Relaxed point defects in ZnGa6Ge2S14 (C2)

Each is one defect in a periodic cell, named by the atoms that it adds and removes. Nearby atoms may have rearranged, and its site needn't be the most stable one. Unless it was free, the lattice is the bulk crystal's, which may come from another functional.

One interstitial H atom (Ga18Ge6HS42Zn3, charge +1), loosely relaxed in r2SCAN:
70
Lattice="-5.5366 0 10.0127 -9.2865 7.9698 -0.1601 -9.2865 -7.9698 -0.1601" pbc="T T T"
Zn -9.31 2.657 -0.141
S -16.774 1.379 -0.009
S -7.473 -1.259 0.184
S -7.473 4.039 0.188
Ga -15.052 -0.025 0.464
Ga -5.735 -2.654 0.622
Ga -5.735 2.641 0.641
S -13.149 -4.045 0.883
S -13.156 1.259 0.864
S -3.859 -1.391 1.054
S -9.69 -4.035 1.685
S -9.693 1.255 1.689
S -9.668 6.569 1.696
Ga -7.893 -5.416 2.085
Ga -7.85 -0.089 2.132
Ga -7.854 5.215 2.131
S -15.323 -1.323 2.339
S -15.347 3.987 2.337
S -6.03 1.333 2.502
Ga -13.466 2.703 2.653
Ga -13.466 -2.684 2.783
S -11.688 -1.334 2.939
S -11.691 4.013 2.938
S -11.658 -6.653 2.96
Ga -4.161 -0.016 2.952
Ge -19.233 0.023 3.327
Ge -9.976 2.708 3.443
Ge -9.968 -2.619 3.487
S -17.449 1.282 3.734
S -8.19 -1.38 3.918
S -8.188 3.893 3.917
S -13.982 -4.025 4.495
S -13.807 1.318 4.526
S -4.692 -1.368 4.653
H -12.391 1.282 4.786
S -19.441 -1.369 5.035
S -10.172 -4.02 5.192
S -10.366 1.304 5.159
S -15.95 -1.371 5.772
S -15.956 3.88 5.781
S -6.694 1.263 5.953
Ge -14.181 -2.628 6.195
Ge -14.167 2.752 6.329
Ge -4.903 0.027 6.353
S -12.476 -6.649 6.722
S -12.469 -1.328 6.734
Ga -19.985 -0.021 6.731
S -12.433 4.019 6.752
Ga -10.687 -2.674 6.896
Ga -10.658 2.655 6.96
S -18.117 1.338 7.179
S -8.825 -1.319 7.348
S -8.804 3.99 7.347
Ga -16.266 -5.412 7.585
Ga -16.309 -0.093 7.562
Ga -16.301 5.226 7.563
S -14.458 -4.04 8.004
S -14.454 1.254 8.025
S -14.472 6.56 7.988
S -20.287 -1.388 8.636
S -11.007 -4.038 8.799
S -10.993 1.262 8.808
Ga -18.419 2.651 9.029
Ga -18.414 -2.664 9.058
Ga -9.11 -0.019 9.223
S -16.677 -1.264 9.509
S -16.68 4.037 9.5
S -7.387 1.385 9.686
Zn -14.84 -2.655 9.849
Zn -5.569 -0.03 10

One interstitial H atom (Ga18Ge6HS42Zn3, charge -1), loosely relaxed in r2SCAN:
70
Lattice="-5.5366 0 10.0127 -9.2865 7.9698 -0.1601 -9.2865 -7.9698 -0.1601" pbc="T T T"
Zn -9.296 -2.652 -0.147
Zn -9.293 7.953 -0.134
S -16.743 1.37 0.027
S -7.444 -1.28 0.169
S -7.528 4.04 0.243
Ga -15.011 -0.037 0.47
Ga -5.724 -2.678 0.625
Ga -5.777 2.658 0.633
S -13.105 1.214 0.79
S -13.177 -4.056 0.916
S -3.856 -1.379 1.082
S -9.648 -4.053 1.705
S -9.646 1.246 1.722
S -9.663 6.587 1.725
Ga -7.831 -5.415 2.127
Ga -7.845 -0.111 2.107
Ga -7.85 5.216 2.173
S -15.258 3.924 2.276
S -15.306 -1.312 2.364
S -6.047 1.347 2.498
Ga -13.367 2.528 2.67
Ga -13.452 -2.677 2.808
S -11.586 3.914 2.825
Ga -4.17 0.04 2.937
S -11.659 -6.619 2.969
S -11.665 -1.342 2.982
Ge -19.242 0.043 3.353
Ge -9.942 -2.629 3.499
Ge -9.909 2.656 3.493
S -17.443 1.261 3.758
S -8.143 -1.415 3.896
S -8.162 3.926 3.965
H -13.577 4.361 4.394
S -13.953 -4.017 4.525
S -13.898 1.403 4.515
S -4.738 -1.243 4.671
S -19.511 -1.37 5.033
S -10.17 -4.021 5.205
S -10.18 1.291 5.222
Ge -13.931 3.39 5.519
S -15.968 -1.413 5.862
S -16.078 3.857 5.877
S -6.688 1.302 6.003
Ge -14.17 -2.613 6.227
Ge -4.886 0.104 6.406
S -12.449 -1.322 6.744
S -12.428 -6.626 6.774
Ga -19.95 -0.035 6.776
Ga -10.672 -2.659 6.904
Ga -10.692 2.634 6.921
S -12.421 4 7.033
S -18.087 1.285 7.189
S -8.817 -1.301 7.385
S -8.814 3.978 7.394
Ga -16.278 -5.374 7.628
Ga -16.277 5.229 7.586
Ga -16.155 -0.054 7.661
S -14.434 -4.052 8.036
S -14.457 6.598 8.01
S -14.423 1.202 8.075
S -20.291 -1.418 8.659
S -10.976 -4.04 8.787
S -10.983 1.263 8.832
Ga -18.375 2.649 8.99
Ga -18.403 -2.684 9.085
Ga -9.118 -0.002 9.248
S -16.684 4.056 9.534
S -16.687 -1.318 9.555
S -7.371 1.384 9.715
Zn -14.872 2.566 9.78

One interstitial H atom (Ga18Ge6HS42Zn3, atomic moments summing to 0.7 μB), loosely relaxed in r2SCAN:
70
Lattice="-5.5366 0 10.0127 -9.2865 7.9698 -0.1601 -9.2865 -7.9698 -0.1601" pbc="T T T"
Zn -9.387 2.644 -0.095
Zn -0.035 -0.013 -0.002
S -16.761 1.38 -0.004
S -7.467 -1.267 0.193
S -7.524 4.028 0.205
Ga -15.024 -0.023 0.43
Ga -5.726 -2.658 0.62
Ga -5.772 2.648 0.647
S -13.132 1.268 0.738
S -13.178 -4.053 0.907
S -3.865 -1.368 1.059
S -9.67 -4.045 1.681
S -9.681 6.584 1.699
S -9.704 1.259 1.761
Ga -7.859 -5.406 2.085
Ga -7.861 -0.091 2.139
Ga -7.867 5.223 2.129
S -15.33 -1.321 2.308
S -15.297 3.964 2.314
S -6.043 1.336 2.511
Ga -13.417 2.632 2.581
Ga -13.473 -2.666 2.79
S -11.676 -1.346 2.944
S -11.665 -6.633 2.963
Ga -4.167 -0.002 2.961
S -11.684 3.983 2.959
Ge -19.241 0.035 3.331
Ge -9.964 -2.636 3.486
Ge -9.965 2.701 3.515
S -17.449 1.285 3.723
S -8.178 -1.41 3.911
S -8.182 3.928 3.928
S -13.855 1.123 4.208
S -13.993 -4 4.509
H -12.544 1.1 4.568
S -4.694 -1.357 4.66
S -19.459 -1.374 5.021
S -10.195 -4.017 5.201
S -10.26 1.326 5.242
S -15.963 -1.355 5.819
S -15.935 3.91 5.822
S -6.685 1.268 5.966
Ge -14.19 -2.604 6.212
Ge -14.096 2.703 6.321
Ge -4.897 0.032 6.368
S -12.46 -6.653 6.724
S -12.477 -1.299 6.727
Ga -19.968 -0.03 6.731
S -12.382 4.109 6.831
Ga -10.689 -2.636 6.887
Ga -10.666 2.722 6.966
S -18.093 1.323 7.129
S -18.057 -3.963 7.208
S -8.828 -1.296 7.36
Ga -16.262 -5.402 7.595
Ga -16.272 -0.075 7.633
Ga -16.291 5.23 7.557
S -14.443 -4.038 8.01
S -14.472 6.586 8.01
S -14.488 1.204 8.199
S -20.282 -1.404 8.623
S -11.011 -4.016 8.769
S -11.002 1.292 8.816
Ga -18.412 2.673 8.941
Ga -18.412 -2.682 9.076
Ga -9.133 0.005 9.223
S -16.693 -1.293 9.545
S -16.719 4.072 9.51
S -7.392 1.394 9.694
Zn -14.837 -2.651 9.849
